Relaxed point defects in Er4Zr3O12 (P-1)

Each is one defect in a periodic cell, named by the atoms that it adds and removes. Nearby atoms may have rearranged, and its site needn't be the most stable one. Unless it was free, the lattice is the bulk crystal's, which may come from another functional.

O in place of one Zr atom (Er16O49Zr11, charge -3, atomic moments summing to 0.9 μB), relaxed in HSE06:
76
Lattice="7.3194 -6.2343 0.0047 7.2576 1.2885 -6.2786 10.5214 4.9459 6.2742" pbc="T T T"
Er 11.681 -3.155 -5.401
O 10.07 -1.499 -5.176
O 15.693 -2.443 -4.611
O 7.575 0.429 -4.369
Zr 8.274 -1.579 -4.162
Er 11.545 -0.049 -3.843
O 11.319 -4.378 -3.6
O 12.313 -2.012 -3.572
O 10.401 1.88 -3.54
O 9.493 -0.612 -2.714
O 8.358 -3.016 -2.641
O 13.629 3.248 -2.647
Er 9.489 -4.877 -2.452
O 16.031 -0.454 -2.471
Er 14.714 1.264 -2.475
Er 8.462 1.409 -2.474
O 14.573 -3.141 -2.277
Zr 12.569 -3.308 -2.07
Zr 11.538 2.893 -2.062
O 5.867 0.854 -1.937
O 12.264 0.925 -1.873
O 18.596 0.996 -1.914
O 10.67 -3.409 -1.101
O 9.746 2.849 -1.111
O 15.975 2.833 -1.093
Er 15.377 -1.69 -0.891
Er 9.138 -1.637 -0.89
O 6.916 -1.758 -0.823
O 19.457 -1.811 -0.75
Er 14.398 4.533 -0.834
O 13.072 -1.78 -0.686
O 1.959 0.505 -0.386
O 8.255 0.546 -0.415
O 20.807 0.517 -0.364
O 14.481 0.528 -0.296
Zr 6.285 0.015 0.026
Zr 12.538 0.011 0.04
Zr 18.829 0.022 0.013
O 6.451 -4.335 0.076
O 4.291 -0.487 0.343
O 23.162 -0.572 0.404
O 10.55 -0.51 0.442
O 16.873 -0.459 0.425
O 11.883 1.895 0.713
O 18.23 1.883 0.723
O 5.626 1.951 0.654
Er 10.74 -4.586 0.832
Er 9.648 1.719 0.831
Er 15.968 1.708 0.887
O 9.23 -2.796 1.15
O 15.396 -2.82 1.132
O 14.338 3.378 1.114
O 19.161 -0.914 1.876
O 12.849 -0.908 1.981
O 6.405 -0.528 1.966
Zr 13.578 -2.902 2.077
Zr 12.532 3.35 2.057
Er 16.651 -1.329 2.431
Er 15.615 4.88 2.48
Er 10.421 -1.288 2.572
O 10.439 3.041 2.647
O 16.738 3.017 2.645
O 11.5 -3.219 2.669
O 9.335 0.669 2.721
O 15.629 0.616 2.783
O 13.705 4.323 3.547
O 14.796 -1.881 3.585
O 12.589 1.942 3.579
Er 13.721 0.083 3.864
O 17.677 -0.468 4.2
Zr 10.506 1.65 4.203
Zr 16.815 1.515 4.391
O 14.87 1.623 5.111
Er 13.367 3.274 5.439
O 11.102 3.141 5.488
Zr 17.808 -1.233 6.232

O in place of one Zr atom (Er16O49Zr11, charge -4), loosely relaxed in HSE06:
76
Lattice="7.3194 -6.2343 0.0047 7.2576 1.2885 -6.2786 10.5214 4.9459 6.2742" pbc="T T T"
Er 11.716 -3.228 -5.409
O 10.074 -1.557 -5.176
O 7.6 0.35 -4.365
Zr 8.31 -1.652 -4.11
Er 11.505 -0.116 -3.841
O 11.351 -4.47 -3.623
O 12.264 -2.095 -3.589
O 10.37 1.853 -3.545
O 9.528 -0.695 -2.689
O 8.359 -3.107 -2.616
Er 9.522 -4.942 -2.451
Er 8.494 1.32 -2.457
O 13.676 3.268 -2.524
O 16.071 -0.479 -2.397
Er 14.762 1.238 -2.425
O 14.61 -3.214 -2.341
Zr 12.588 -3.351 -2.074
O 5.901 0.781 -1.959
Zr 11.571 2.829 -2.044
O 12.31 0.882 -1.914
O 18.643 0.93 -1.922
O 10.69 -3.486 -1.191
O 9.762 2.783 -1.108
O 16.029 2.761 -1.096
O 6.889 -1.784 -0.893
Er 15.394 -1.773 -0.914
O 13.107 -1.727 -0.851
Er 9.149 -1.78 -0.751
Er 14.405 4.509 -0.82
O 19.458 -1.875 -0.696
O 20.831 0.441 -0.375
O 1.988 0.458 -0.355
O 8.242 0.496 -0.38
O 14.505 0.533 -0.273
Zr 6.257 0.003 -0.08
Zr 12.565 -0.022 0.023
Zr 18.833 -0.027 -0.013
O 6.499 -4.387 0.086
O 4.338 -0.596 0.339
O 16.886 -0.515 0.426
O 10.585 -0.441 0.389
O 15.876 5.622 0.398
O 12.906 -4.139 0.468
O 18.267 1.819 0.743
O 11.93 1.889 0.656
Er 10.711 -4.488 0.841
Er 9.683 1.653 0.824
Er 16.011 1.658 0.893
O 15.422 -2.88 1.132
O 9.429 -2.82 1.092
O 14.381 3.347 1.114
O 6.572 -1.187 1.944
O 12.903 -1.012 1.919
O 19.176 -0.962 1.885
O 6.258 0.255 2.007
Zr 12.554 3.31 2.033
Zr 13.612 -2.988 2.089
Er 16.678 -1.388 2.424
Er 10.34 -1.461 2.455
Er 15.646 4.813 2.452
O 10.467 2.971 2.616
O 16.759 2.951 2.64
O 11.586 -3.29 2.72
O 9.35 0.592 2.708
O 15.654 0.559 2.78
O 12.623 1.875 3.534
O 13.735 4.256 3.549
O 14.837 -1.917 3.584
Er 13.731 0.01 3.846
O 17.69 -0.546 4.204
Zr 10.544 1.561 4.169
Zr 16.833 1.452 4.393
O 14.877 1.537 5.111
O 11.134 3.086 5.438
Er 13.394 3.207 5.439
Zr 17.844 -1.294 6.214

One Er vacancy (Er15O48Zr12, charge -1), loosely relaxed in r2SCAN:
75
Lattice="7.3194 -6.2343 0.0047 7.2576 1.2885 -6.2786 10.5214 4.9459 6.2742" pbc="T T T"
Er 11.637 -3.284 -5.443
O 10.108 -1.582 -5.193
Zr 14.454 -1.442 -4.708
O 7.43 0.195 -4.464
Zr 8.333 -1.601 -4.102
Er 11.382 -0.066 -3.837
O 12.623 -2.022 -3.68
O 11.246 -4.338 -3.576
O 10.538 1.881 -3.56
O 15.374 -2.234 -2.919
O 9.655 -0.784 -2.763
O 15.773 -0.777 -2.773
O 13.616 3.169 -2.616
O 8.318 -3.041 -2.529
Er 9.406 -4.936 -2.406
Er 14.66 1.31 -2.431
Zr 12.399 -3.35 -2.046
Zr 11.468 2.808 -2.028
O 12.344 0.838 -1.908
O 18.537 0.858 -1.935
O 5.85 1.004 -1.923
O 10.688 -3.411 -1.113
O 15.974 2.785 -1.11
Er 9.141 -1.557 -0.87
O 9.826 2.958 -0.918
O 13.27 -1.921 -0.825
Er 14.4 4.494 -0.812
Er 15.515 -1.801 -0.719
O 19.528 -1.894 -0.614
O 6.877 -1.925 -0.495
O 14.594 0.458 -0.371
O 20.777 0.492 -0.401
O 1.929 0.495 -0.323
Zr 6.246 0.119 -0.055
O 8.203 0.377 -0.138
Zr 12.626 -0.04 -0.034
Zr 18.84 -0.04 0.021
Zr 17.766 6.125 0.017
O 4.295 -0.53 0.337
O 10.662 -0.513 0.339
O 16.868 -0.523 0.42
O 23.081 -0.488 0.406
O 6.623 -4.364 0.481
O 12.015 1.782 0.723
O 5.577 1.903 0.727
Er 9.675 1.626 0.801
O 18.226 1.834 0.782
Er 10.65 -4.554 0.92
Er 15.991 1.685 0.901
O 9.178 -2.747 1.05
O 15.389 -2.9 1.168
O 14.423 3.368 1.153
O 12.843 -0.989 1.927
O 6.491 -0.832 1.943
O 19.086 -0.955 1.964
Zr 12.559 3.312 2.036
Zr 13.585 -2.957 2.139
Er 10.494 -1.364 2.37
Er 16.698 -1.399 2.473
Er 15.656 4.878 2.467
O 10.438 2.916 2.607
O 9.31 0.48 2.739
O 15.619 0.553 2.747
O 11.499 -3.214 2.762
O 16.699 2.969 2.808
O 14.8 -1.941 3.596
O 12.623 1.881 3.571
O 13.724 4.311 3.562
Er 13.724 0.025 3.829
Zr 10.521 1.547 4.181
O 17.569 -0.465 4.308
Zr 16.806 1.51 4.305
O 14.932 1.519 5.149
O 11.124 3.095 5.411
Er 13.399 3.21 5.428

One Er vacancy (Er15O48Zr12, charge +1), loosely relaxed in r2SCAN:
75
Lattice="7.3194 -6.2343 0.0047 7.2576 1.2885 -6.2786 10.5214 4.9459 6.2742" pbc="T T T"
Er 11.6 -3.257 -5.46
O 10.061 -1.538 -5.153
Zr 14.423 -1.675 -4.594
O 7.523 0.345 -4.346
Zr 8.295 -1.596 -4.118
O 12.423 -1.944 -3.801
Er 11.359 -0.049 -3.829
O 11.302 -4.334 -3.572
O 10.336 1.891 -3.579
O 14.612 -3.023 -3.077
O 9.497 -0.589 -2.685
O 8.347 -3.013 -2.562
O 13.669 3.223 -2.634
Er 14.662 1.407 -2.484
Er 9.451 -4.897 -2.404
Er 8.439 1.457 -2.427
Zr 12.581 -3.276 -2.171
O 12.372 0.936 -1.951
Zr 11.497 2.881 -2.043
O 18.551 0.881 -1.941
O 6.009 0.968 -1.906
O 10.718 -3.445 -1.117
O 9.793 2.623 -1.108
O 15.959 2.811 -1.093
O 12.94 -1.789 -0.905
Er 9.184 -1.703 -0.824
Er 14.395 4.526 -0.832
O 19.46 -1.862 -0.689
O 15.605 -0.629 -0.648
O 6.943 -1.946 -0.504
O 8.246 0.455 -0.378
O 14.654 0.487 -0.361
O 20.762 0.497 -0.411
O 1.935 0.501 -0.318
Zr 12.512 -0.064 -0.066
Zr 6.298 0.024 -0.003
Zr 18.881 0.003 -0.029
Zr 17.765 6.137 -0.019
O 6.547 -4.339 0.324
O 16.695 -0.389 0.274
O 4.332 -0.533 0.378
O 10.607 -0.487 0.364
O 23.104 -0.51 0.423
O 11.991 1.839 0.71
Er 9.641 1.693 0.83
O 5.672 1.81 0.792
O 18.202 1.816 0.8
Er 10.738 -4.537 0.858
Er 15.997 1.87 1
O 14.384 3.413 1.151
O 15.469 -2.962 1.265
O 9.162 -2.728 1.289
O 12.851 -0.938 1.885
O 18.981 -0.945 1.875
O 6.668 -0.946 2.001
Zr 13.675 -2.929 2.054
Zr 12.511 3.322 2.05
Er 16.626 -1.414 2.433
Er 10.62 -1.325 2.37
Er 15.613 4.916 2.5
O 11.526 -3.233 2.699
O 15.652 0.59 2.73
O 10.431 2.938 2.674
O 9.313 0.435 2.756
O 16.715 3.027 2.802
O 14.788 -1.874 3.602
O 12.6 1.918 3.601
O 13.688 4.344 3.557
Er 13.74 0.075 3.793
Zr 10.511 1.568 4.208
O 17.59 -0.488 4.291
Zr 16.824 1.488 4.359
O 14.911 1.546 5.13
Er 13.396 3.235 5.436
O 11.12 3.047 5.542

One Er vacancy (Er15O48Zr12, charge +3), loosely relaxed in r2SCAN:
75
Lattice="7.3194 -6.2343 0.0047 7.2576 1.2885 -6.2786 10.5214 4.9459 6.2742" pbc="T T T"
Er 11.586 -3.272 -5.488
O 10.074 -1.543 -5.158
Zr 14.433 -1.623 -4.693
O 7.573 0.347 -4.373
Zr 8.319 -1.611 -4.109
O 12.468 -1.941 -3.852
Er 11.358 -0.06 -3.85
O 10.369 1.889 -3.575
O 11.296 -4.309 -3.485
O 14.646 -2.982 -3.081
O 9.51 -0.567 -2.693
O 13.661 3.197 -2.597
O 8.429 -2.998 -2.473
Er 14.676 1.392 -2.487
Zr 12.73 -3.346 -2.366
Er 8.477 1.452 -2.441
O 6.045 0.958 -1.955
Zr 11.519 2.867 -2.005
O 12.373 0.863 -1.935
O 18.554 0.882 -1.943
O 9.801 2.605 -1.103
O 15.974 2.776 -1.083
O 11.146 -2.902 -0.895
Er 9.123 -1.559 -0.801
Er 14.417 4.51 -0.817
O 12.399 -2.084 -0.734
O 15.642 -0.724 -0.679
O 19.482 -1.907 -0.622
O 6.911 -1.937 -0.481
O 9.258 -5.557 -0.393
O 14.626 0.337 -0.438
O 8.215 0.464 -0.396
O 20.763 0.471 -0.413
Zr 18.872 -0.013 -0.064
Zr 6.256 0.045 0.005
Zr 12.459 0.041 -0.004
Zr 17.788 6.15 -0.014
O 6.537 -4.339 0.29
O 16.686 -0.414 0.27
O 4.293 -0.512 0.356
O 10.581 -0.419 0.392
O 23.121 -0.503 0.453
O 11.992 1.824 0.677
Er 9.583 1.709 0.843
O 5.647 1.798 0.821
Er 10.732 -4.543 0.929
O 18.229 1.763 0.855
Er 16.008 1.824 0.99
O 15.414 -2.96 1.244
O 9.177 -2.725 1.241
O 14.4 3.376 1.153
O 18.966 -0.966 1.875
O 12.848 -0.947 1.856
O 6.658 -0.925 1.971
Zr 12.519 3.318 2.032
Zr 13.655 -2.948 2.107
Er 16.59 -1.433 2.421
Er 10.615 -1.323 2.38
Er 15.608 4.86 2.492
O 10.428 2.931 2.637
O 15.645 0.583 2.735
O 11.514 -3.231 2.754
O 9.31 0.434 2.755
O 16.751 3.007 2.799
O 13.673 4.332 3.526
O 14.773 -1.891 3.608
O 12.599 1.907 3.566
Er 19.806 -0.052 3.723
Er 13.736 0.064 3.789
Zr 10.511 1.579 4.189
O 17.577 -0.497 4.258
Zr 16.821 1.476 4.358
O 14.906 1.536 5.128
Er 13.408 3.213 5.409
O 11.144 3.082 5.505

One Er vacancy (Er15O48Zr12, charge -2, atomic moments summing to 0.8 μB), loosely relaxed in r2SCAN:
75
Lattice="7.3194 -6.2343 0.0047 7.2576 1.2885 -6.2786 10.5214 4.9459 6.2742" pbc="T T T"
Zr 14.57 -4.941 -6.265
O 13.935 -3.055 -5.614
Er 11.683 -3.23 -5.434
O 10.093 -1.533 -5.169
O 7.419 0.243 -4.478
Zr 8.246 -1.58 -4.253
Zr 14.56 -1.664 -4.147
Er 11.458 -0.017 -3.867
O 11.329 -4.343 -3.593
O 12.433 -1.97 -3.616
O 10.495 1.896 -3.569
O 8.414 -2.943 -2.656
O 9.577 -0.643 -2.742
O 15.805 -0.604 -2.7
O 13.629 3.226 -2.665
O 14.588 -2.966 -2.617
Er 14.699 1.324 -2.458
Er 9.495 -4.863 -2.434
Zr 11.491 2.854 -2.05
Zr 12.584 -3.37 -2.044
O 5.74 0.851 -1.876
O 12.314 0.878 -1.908
O 18.539 0.922 -1.943
O 10.722 -3.386 -1.112
O 15.977 2.837 -1.126
O 9.842 3.013 -0.968
Er 15.465 -1.801 -0.879
Er 14.407 4.528 -0.861
O 6.858 -1.862 -0.751
Er 9.103 -1.637 -0.777
O 13.186 -1.914 -0.623
O 19.532 -1.847 -0.65
O 1.961 0.519 -0.374
O 14.54 0.501 -0.386
O 20.776 0.548 -0.391
Zr 6.279 0.019 -0.056
O 8.232 0.365 -0.138
Zr 12.589 -0.023 0.007
Zr 18.826 -0.014 -0.015
O 23.102 -0.454 0.344
O 4.293 -0.53 0.359
O 10.622 -0.522 0.38
O 16.861 -0.487 0.376
O 11.972 1.835 0.721
O 5.64 1.856 0.742
O 18.189 1.882 0.69
Er 9.661 1.689 0.775
Er 15.942 1.693 0.83
Er 10.707 -4.53 0.863
O 9.128 -2.829 1.131
O 15.412 -2.842 1.137
O 14.395 3.409 1.112
O 19.104 -0.878 1.938
O 6.522 -0.972 1.976
O 12.847 -0.912 1.964
Zr 12.543 3.364 2.017
Zr 13.588 -2.899 2.064
Er 10.391 -1.342 2.446
Er 16.673 -1.339 2.424
Er 15.649 4.902 2.433
O 10.458 3.022 2.617
O 11.5 -3.189 2.705
O 9.334 0.626 2.713
O 15.583 0.6 2.699
O 16.693 2.974 2.669
O 13.715 4.337 3.535
O 14.812 -1.89 3.57
O 12.626 1.931 3.568
Er 13.717 0.059 3.823
Zr 10.528 1.614 4.167
Zr 16.792 1.604 4.222
O 17.572 -0.346 4.307
O 14.959 1.554 5.137
O 11.138 3.137 5.448
Er 13.401 3.262 5.409

One Er vacancy (Er15O48Zr12, atomic moments summing to 0.9 μB), loosely relaxed in r2SCAN:
75
Lattice="7.3194 -6.2343 0.0047 7.2576 1.2885 -6.2786 10.5214 4.9459 6.2742" pbc="T T T"
O 13.955 -3.093 -5.655
Er 11.681 -3.277 -5.448
O 10.142 -1.564 -5.169
Zr 14.505 -1.375 -4.62
O 7.461 0.208 -4.449
Zr 8.359 -1.574 -4.078
Er 11.438 -0.151 -3.828
O 8.987 2.308 -3.727
O 11.247 -4.293 -3.564
O 12.68 -1.999 -3.635
O 10.213 1.855 -3.357
O 15.572 -0.813 -2.815
O 9.689 -0.755 -2.732
O 13.632 3.193 -2.557
O 8.321 -2.991 -2.486
Er 9.381 -4.914 -2.432
Er 14.699 1.29 -2.429
Zr 12.374 -3.371 -2.011
O 12.25 0.873 -1.952
O 18.514 0.885 -1.911
O 5.828 0.995 -1.905
Zr 11.566 2.886 -1.739
O 10.674 -3.412 -1.063
O 16.012 2.799 -1.11
O 9.753 3.039 -0.973
O 13.256 -1.87 -0.899
Er 15.504 -1.67 -0.779
Er 9.124 -1.536 -0.842
Er 14.471 4.518 -0.817
O 19.587 -1.883 -0.476
O 6.862 -1.918 -0.423
O 1.954 0.484 -0.391
O 20.788 0.528 -0.409
O 14.533 0.498 -0.337
O 8.17 0.412 -0.185
Zr 12.563 -0.049 -0.039
Zr 6.225 0.132 -0.027
Zr 17.791 6.166 0.04
Zr 18.85 0.06 0.052
O 4.238 -0.476 0.439
O 10.622 -0.506 0.403
O 16.866 -0.47 0.392
O 23.105 -0.468 0.418
O 11.931 1.881 0.515
O 5.535 1.938 0.722
Er 9.606 1.671 0.784
O 18.25 1.847 0.85
Er 10.604 -4.553 0.867
Er 15.982 1.717 0.897
O 15.335 -2.853 1.143
O 9.19 -2.766 1.075
O 14.432 3.382 1.14
O 12.802 -1.011 1.923
O 19.057 -0.907 1.976
O 6.46 -0.777 1.953
Zr 12.543 3.364 1.96
Zr 13.563 -2.958 2.17
Er 10.401 -1.412 2.461
Er 16.674 -1.368 2.455
O 10.437 2.957 2.544
Er 15.647 4.887 2.478
O 9.307 0.525 2.713
O 15.616 0.589 2.743
O 16.705 3.004 2.817
O 11.444 -3.315 2.865
O 12.614 1.89 3.474
O 13.701 4.328 3.528
O 14.797 -1.912 3.588
Er 13.722 0.049 3.809
Zr 10.528 1.591 4.126
O 17.54 -0.423 4.327
Zr 16.796 1.555 4.295
O 14.94 1.548 5.158
O 11.142 3.104 5.401
Er 13.399 3.241 5.416

One Er vacancy (Er15O48Zr12, charge +2, atomic moments summing to 0.9 μB), loosely relaxed in r2SCAN:
75
Lattice="7.3194 -6.2343 0.0047 7.2576 1.2885 -6.2786 10.5214 4.9459 6.2742" pbc="T T T"
O 13.962 -3.104 -5.64
Er 11.693 -3.287 -5.446
O 10.161 -1.562 -5.141
Zr 14.505 -1.39 -4.626
O 7.483 0.25 -4.433
Zr 8.335 -1.551 -4.124
Er 11.481 -0.183 -3.82
O 11.259 -4.291 -3.552
O 12.7 -2.008 -3.617
O 10.023 1.839 -3.323
O 15.583 -0.819 -2.799
O 9.687 -0.673 -2.713
O 8.969 2.279 -2.577
O 13.637 3.178 -2.605
O 8.356 -2.939 -2.521
Er 9.379 -4.905 -2.432
Er 14.733 1.279 -2.448
Zr 12.373 -3.395 -1.998
O 12.309 0.869 -1.986
O 18.525 0.879 -1.92
O 5.811 0.96 -1.912
Zr 11.753 2.875 -1.82
O 9.521 2.868 -1.376
O 10.661 -3.403 -1.067
O 16.002 2.805 -1.125
O 13.199 -1.822 -0.888
Er 9.117 -1.56 -0.826
Er 15.388 -1.544 -0.756
Er 14.481 4.552 -0.825
O 19.528 -1.854 -0.606
O 6.872 -1.928 -0.427
O 1.957 0.505 -0.356
O 20.806 0.508 -0.418
O 14.511 0.503 -0.322
O 8.183 0.416 -0.226
Zr 12.518 -0.027 -0.041
Zr 6.239 0.118 -0.043
Zr 18.856 0.087 0.043
Zr 17.796 6.169 0.028
O 10.605 -0.511 0.438
O 16.882 -0.497 0.366
O 23.113 -0.479 0.412
O 11.807 1.961 0.374
O 4.235 -0.429 0.517
O 5.567 1.976 0.628
Er 10.657 -4.526 0.838
O 18.234 1.884 0.797
Er 9.591 1.602 0.852
Er 15.965 1.737 0.894
O 15.394 -2.863 1.066
O 9.192 -2.808 1.098
O 14.386 3.38 1.109
O 12.809 -1.026 1.905
O 19.072 -0.92 1.949
O 6.493 -0.775 1.938
Zr 12.543 3.353 2.001
Zr 13.602 -2.934 2.091
Er 16.71 -1.361 2.45
Er 10.411 -1.439 2.49
Er 15.639 4.891 2.471
O 10.437 2.939 2.562
O 9.319 0.506 2.705
O 15.634 0.583 2.734
O 11.449 -3.4 2.789
O 16.705 3.006 2.773
O 14.808 -1.939 3.539
O 12.623 1.868 3.45
O 13.687 4.325 3.537
Er 13.743 0.044 3.8
Zr 10.543 1.59 4.16
O 17.574 -0.395 4.316
Zr 16.799 1.571 4.27
O 14.955 1.554 5.155
O 11.185 3.097 5.419
Er 13.426 3.255 5.443

One Er vacancy (Er15O48Zr12, charge -3), loosely relaxed in r2SCAN:
75
Lattice="7.3194 -6.2343 0.0047 7.2576 1.2885 -6.2786 10.5214 4.9459 6.2742" pbc="T T T"
Er 11.681 -3.238 -5.445
O 10.119 -1.526 -5.147
O 7.533 0.356 -4.357
Zr 8.289 -1.604 -4.196
Zr 14.584 -1.597 -4.197
Er 11.404 -0.041 -3.844
O 12.462 -1.941 -3.686
O 11.352 -4.348 -3.582
O 10.307 1.89 -3.624
O 14.563 -3.183 -2.945
O 15.717 -0.609 -2.845
O 8.378 -3.032 -2.673
O 9.5 -0.603 -2.707
O 13.647 3.204 -2.67
Er 9.482 -4.905 -2.447
Er 14.696 1.268 -2.378
Er 8.467 1.387 -2.392
Zr 12.593 -3.314 -2.095
Zr 11.504 2.873 -2.092
O 12.277 0.913 -1.967
O 18.562 0.892 -1.962
O 5.98 0.887 -1.921
O 10.699 -3.455 -1.167
O 9.82 2.569 -1.123
O 15.983 2.872 -1.078
O 19.434 -1.853 -0.753
O 12.908 -1.802 -0.849
Er 9.199 -1.696 -0.835
Er 14.373 4.519 -0.836
O 6.928 -1.826 -0.747
O 1.962 0.509 -0.368
O 20.777 0.511 -0.361
O 8.238 0.477 -0.338
O 14.402 0.785 -0.278
Zr 7.314 -6.209 -0.001
Zr 6.278 0.005 0.001
Zr 12.603 -0.033 0.009
Zr 18.76 -0.023 -0.016
O 4.298 -0.499 0.356
O 10.566 -0.5 0.447
O 23.133 -0.492 0.384
O 6.64 -4.281 0.473
O 16.868 -0.325 0.501
O 18.25 1.957 0.628
O 5.649 1.885 0.672
Er 10.727 -4.509 0.82
O 11.922 1.861 0.785
Er 9.669 1.698 0.866
Er 15.962 1.698 0.887
O 9.138 -2.879 1.069
O 14.375 3.452 1.153
O 15.464 -2.964 1.272
O 6.482 -0.895 1.932
O 12.916 -0.936 1.921
O 19.157 -0.939 1.905
Zr 13.657 -2.923 2.05
Zr 12.544 3.318 2.077
Er 16.621 -1.365 2.383
Er 10.344 -1.377 2.473
Er 15.643 4.89 2.454
O 11.495 -3.232 2.644
O 10.47 3.032 2.726
O 16.733 2.995 2.706
O 9.336 0.613 2.782
O 15.592 0.62 2.787
O 14.791 -1.881 3.616
O 12.63 1.931 3.649
O 13.766 4.334 3.594
Er 13.701 0.034 3.847
Zr 10.521 1.598 4.243
O 17.589 -0.421 4.291
Zr 16.814 1.55 4.298
O 14.947 1.565 5.168
Er 13.387 3.248 5.444
O 11.141 3.138 5.534

One Er vacancy (Er15O48Zr12, charge +3), loosely relaxed in HSE06:
75
Lattice="7.3194 -6.2343 0.0047 7.2576 1.2885 -6.2786 10.5214 4.9459 6.2742" pbc="T T T"
O 14.014 -3.128 -5.561
Er 11.72 -3.282 -5.441
O 10.17 -1.511 -5.034
Zr 14.544 -1.397 -4.627
O 7.399 0.236 -4.485
Zr 8.243 -1.567 -4.288
Er 11.599 -0.178 -3.844
O 12.723 -2.009 -3.601
O 11.31 -4.287 -3.549
O 18.591 -2.277 -3.484
O 9.577 1.247 -3.108
O 15.61 -0.837 -2.826
O 9.526 -0.134 -2.707
O 8.439 -2.763 -2.603
O 13.637 3.173 -2.629
Er 9.393 -4.859 -2.466
Er 14.766 1.282 -2.471
O 8.792 2.082 -2.355
Zr 12.427 -3.411 -1.994
O 12.253 0.871 -1.974
O 5.807 0.92 -1.896
O 18.553 0.867 -1.932
Zr 11.763 2.887 -1.793
O 9.586 2.688 -1.329
O 10.691 -3.363 -1.106
O 16.001 2.807 -1.143
O 13.235 -1.822 -0.898
Er 15.424 -1.565 -0.78
Er 9.107 -1.508 -0.812
Er 14.492 4.551 -0.841
O 19.536 -1.824 -0.643
O 6.896 -1.936 -0.436
O 1.963 0.52 -0.383
O 14.527 0.478 -0.374
O 20.792 0.546 -0.399
O 8.172 0.384 -0.074
Zr 12.544 -0.033 -0.048
Zr 6.237 0.125 -0.034
Zr 18.861 0.068 0.021
Zr 17.795 6.189 0.005
O 10.635 -0.484 0.408
O 16.888 -0.504 0.36
O 23.112 -0.44 0.354
O 11.873 1.959 0.418
O 4.243 -0.397 0.549
O 5.573 1.995 0.603
O 18.188 1.9 0.71
Er 10.666 -4.487 0.774
Er 9.64 1.606 0.885
Er 15.927 1.722 0.867
O 9.214 -2.742 1.034
O 15.407 -2.851 1.077
O 14.376 3.401 1.106
O 12.783 -1.089 1.903
O 19.075 -0.912 1.929
O 6.468 -0.811 1.948
Zr 12.549 3.357 2.036
Zr 13.645 -2.95 2.075
Er 16.721 -1.343 2.449
Er 15.632 4.905 2.435
Er 10.449 -1.451 2.476
O 10.452 2.942 2.603
O 9.374 0.483 2.727
O 15.626 0.585 2.727
O 16.686 2.99 2.716
O 14.808 -1.934 3.53
O 12.639 1.884 3.489
O 13.672 4.353 3.536
Er 13.75 0.039 3.812
Zr 10.568 1.578 4.19
Zr 16.794 1.619 4.226
O 17.615 -0.298 4.295
O 14.99 1.574 5.161
Er 13.433 3.286 5.438
O 11.215 3.076 5.477

One Er vacancy (Er15O48Zr12, charge +2, atomic moments summing to 0.9 μB), loosely relaxed in HSE06:
75
Lattice="7.3194 -6.2343 0.0047 7.2576 1.2885 -6.2786 10.5214 4.9459 6.2742" pbc="T T T"
O 13.979 -3.124 -5.618
Er 11.701 -3.289 -5.459
O 10.158 -1.57 -5.164
Zr 14.511 -1.392 -4.644
O 7.469 0.212 -4.481
Zr 8.36 -1.562 -4.099
Er 11.464 -0.224 -3.812
O 11.254 -4.296 -3.563
O 12.698 -2.019 -3.633
O 9.929 1.898 -3.325
O 15.581 -0.824 -2.798
O 9.681 -0.711 -2.731
O 8.977 2.326 -2.562
O 13.663 3.189 -2.594
O 8.318 -2.971 -2.513
Er 14.741 1.276 -2.459
Er 9.361 -4.918 -2.438
Zr 12.361 -3.397 -2.022
O 12.284 0.892 -1.988
O 18.531 0.889 -1.906
O 5.782 0.959 -1.892
Zr 11.802 2.905 -1.806
O 9.515 2.872 -1.405
O 10.658 -3.422 -1.081
O 16.015 2.806 -1.124
O 13.182 -1.808 -0.9
Er 9.123 -1.552 -0.852
Er 14.493 4.563 -0.815
Er 15.369 -1.506 -0.737
O 19.549 -1.839 -0.602
O 6.866 -1.941 -0.42
O 1.954 0.496 -0.367
O 20.807 0.503 -0.418
O 14.502 0.517 -0.326
O 8.17 0.412 -0.18
Zr 12.508 -0.013 -0.054
Zr 6.234 0.11 -0.021
Zr 17.795 6.16 0.022
Zr 18.86 0.096 0.051
O 10.611 -0.494 0.443
O 16.886 -0.48 0.37
O 23.114 -0.472 0.408
O 11.804 1.977 0.363
O 4.226 -0.427 0.534
O 5.584 1.973 0.663
Er 10.67 -4.515 0.802
O 18.244 1.86 0.816
Er 9.596 1.592 0.88
Er 15.981 1.745 0.896
O 9.203 -2.796 1.097
O 15.399 -2.842 1.071
O 14.384 3.384 1.109
O 12.805 -1.036 1.894
O 19.066 -0.939 1.942
O 6.497 -0.787 1.944
Zr 12.55 3.352 2.013
Zr 13.62 -2.923 2.097
Er 10.424 -1.443 2.487
Er 16.72 -1.355 2.452
Er 15.645 4.89 2.468
O 10.444 2.934 2.574
O 9.339 0.501 2.719
O 15.631 0.579 2.724
O 11.454 -3.424 2.804
O 16.699 3 2.77
O 12.622 1.861 3.443
O 14.812 -1.931 3.545
O 13.681 4.317 3.53
Er 13.751 0.043 3.807
Zr 10.555 1.592 4.168
O 17.56 -0.398 4.317
Zr 16.793 1.567 4.251
O 14.953 1.543 5.148
O 11.189 3.102 5.393
Er 13.423 3.257 5.446
